Relaxed structures from a DFT study of the aqueous cleavage of the Ge-O bond of Ge(OH)3-OSiH3 (a cluster model of SiGe's oxide) by H2SO4; 3 further explicit waters, its parts already together

They can include metastable forms and fragments. Learned potentials proposed many of the starting structures.

The reactants' complex (1 Ge, 14 H, 11 O, 1 S and 1 Si atoms, singlet), relaxed in B3LYP-D4 in a continuum of water:
28
pbc="F F F"
O 0.807 -2.041 0.775
Ge 1.421 -0.726 -0.271
O 1.632 0.815 0.558
O 0.218 -0.646 -1.569
O 2.996 -1.238 -0.857
Si 4.465 -0.552 -1.201
O -2.84 1.594 -0.629
S -1.485 2.423 -0.703
O -0.735 1.915 -1.855
O -0.766 2.149 0.556
O -1.921 3.796 -0.827
O -1.546 0.681 2.719
O -1.623 -1.598 1.642
O -2.364 -1.019 -0.772
H 1.461 -2.367 1.415
H 0.791 1.334 0.593
H -0.013 0.29 -1.792
H 5.141 -0.138 0.052
H 4.29 0.629 -2.08
H 5.268 -1.586 -1.892
H -2.681 0.601 -0.689
H -2.048 -1.44 0.735
H -1.345 1.293 1.97
H -2.404 0.967 3.071
H -1.615 -0.669 2.123
H -0.663 -1.822 1.42
H -1.468 -1.09 -1.186
H -2.973 -1.553 -1.307

The products' complex (1 Ge, 14 H, 11 O, 1 S and 1 Si atoms, singlet), relaxed in B3LYP-D4 in a continuum of water:
28
pbc="F F F"
O 1.564 1.042 -2.925
Ge 1.173 0.179 -1.442
O 2.651 -0.409 -0.67
O 0.207 -1.287 -1.618
O 1.79 -0.965 1.899
Si 1.613 0.3 2.978
O -0.39 3.552 -0.188
S -0.847 2.182 -0.297
O -1.677 1.751 0.825
O -1.424 1.851 -1.605
O 0.474 1.276 -0.182
O -2.357 -0.937 0.89
O -2.388 -0.724 -1.914
O -0.224 -2.24 0.818
H 0.78 1.382 -3.391
H 3.394 0.216 -0.722
H -0.754 -1.128 -1.851
H 0.173 0.603 3.131
H 2.163 -0.134 4.284
H 2.349 1.484 2.481
H -2.26 0.251 -1.932
H -1.123 -1.689 0.945
H -2.599 -1.011 -0.06
H -2.132 0.018 0.989
H 2.25 -0.778 1.044
H -2.928 -0.948 -2.687
H 0.513 -1.782 1.341
H 0.007 -2.056 -0.142

An intermediate (1 Ge, 14 H, 11 O, 1 S and 1 Si atoms, singlet), relaxed in B3LYP-D4 in a continuum of water:
28
pbc="F F F"
O -0.939 0.617 1.287
Ge 0.309 -0.512 0.636
O 1.778 0.529 1.536
O 1.154 -0.114 -0.885
O 0.78 -1.891 1.638
Si 0.264 -3.468 1.653
O -1.107 -1.537 -0.185
S -1.581 -1.68 -1.659
O -0.375 -1.659 -2.501
O -2.446 -0.509 -1.94
O -2.32 -2.927 -1.736
O 1.707 3.016 0.871
O -1.997 1.767 -0.816
O 0.381 2.435 -1.508
H -0.572 1.257 1.918
H 1.801 0.447 2.505
H -2.205 0.901 -1.324
H 0.447 -4.108 0.33
H 1.118 -4.151 2.653
H -1.154 -3.57 2.069
H 0.776 -0.654 -1.622
H 1.799 1.528 1.306
H 1.274 2.993 -0.013
H 2.579 3.415 0.724
H -1.114 2.124 -1.201
H -1.726 1.441 0.102
H 0.598 2.784 -2.386
H 0.772 1.527 -1.453

An intermediate (1 Ge, 14 H, 11 O, 1 S and 1 Si atoms, singlet), relaxed in B3LYP-D4 in a continuum of water:
28
pbc="F F F"
O 0.034 1.664 0.18
Ge -0.522 0.485 -1.033
O 0.084 -1.209 -0.861
O -1.888 0.817 -2.118
O -1.973 -0.006 0.285
Si -3.605 -0.367 -0.018
O 2.921 1.367 -3.391
S 2.305 0.749 -2.231
O 2.508 -0.705 -2.154
O 0.763 0.97 -2.385
O 2.682 1.409 -0.96
O -1.016 -0.254 2.708
O 1.005 -1.51 1.535
O 3.003 0.017 1.362
H 0.956 1.914 -0.029
H -1.645 -0.084 1.239
H -1.589 1.041 -3.015
H -4.326 0.867 -0.382
H -4.11 -0.913 1.26
H -3.671 -1.377 -1.091
H 0.902 -1.318 -1.398
H -1.562 -0.747 3.343
H -0.816 0.597 3.134
H 0.315 -1.058 2.105
H 1.85 -0.892 1.498
H 0.616 -1.485 0.591
H 2.934 0.495 0.496
H 3.844 -0.466 1.33

An intermediate (1 Ge, 14 H, 11 O, 1 S and 1 Si atoms, singlet), relaxed in B3LYP-D4 in a continuum of water:
28
pbc="F F F"
O -1.248 1.732 -0.371
Ge 0.323 0.768 0.25
O 0.428 1.72 1.74
O 1.121 1.138 -1.286
O 1.934 -0.191 0.934
Si 3.054 0.33 2.097
O -2.698 -1.759 -0.194
S -1.283 -1.785 -0.55
O -1.006 -1.277 -1.891
O -0.645 -3.073 -0.288
O -0.586 -0.792 0.479
O -3.382 0.803 0.764
O -1.823 1.207 -2.831
O 2.046 -2.585 0.197
H -1.441 1.639 -1.369
H -0.177 2.48 1.735
H 2.018 0.769 -1.318
H 2.455 0.271 3.444
H 3.47 1.701 1.746
H 4.184 -0.618 1.988
H -1.204 1.554 -3.493
H -3.314 -0.132 0.467
H -4.207 1.136 0.377
H -2.108 1.458 0.104
H 2.001 -1.192 0.606
H -1.573 0.265 -2.706
H 2.536 -2.69 -0.634
H 1.124 -2.878 0.001

An intermediate (1 Ge, 14 H, 11 O, 1 S and 1 Si atoms, singlet), relaxed in B3LYP-D4 in a continuum of water:
28
pbc="F F F"
O -1.085 0.577 1.329
Ge 0.464 -0.197 0.858
O 1.487 1.178 1.587
O 1.111 -0.011 -0.797
O 1.113 -1.501 1.856
Si 0.934 -3.147 1.893
O -0.897 -1.704 0.103
S -1.326 -2.159 -1.255
O -0.266 -1.882 -2.224
O -2.568 -1.286 -1.629
O -1.798 -3.521 -1.236
O 1.018 3.358 0.513
O -2.316 1.165 -1.057
O 0.182 2.37 -1.691
H -0.917 1.348 1.896
H 1.281 2.437 1.012
H -2.43 -0.263 -1.449
H 1.951 -3.629 2.858
H -0.411 -3.541 2.372
H 1.197 -3.755 0.568
H 0.768 -0.693 -1.42
H 2.435 0.972 1.623
H 0.69 3.079 -0.425
H 1.822 3.897 0.404
H -1.573 1.627 -1.5
H -2.008 1.085 -0.123
H 0.54 2.71 -2.526
H 0.603 1.485 -1.538
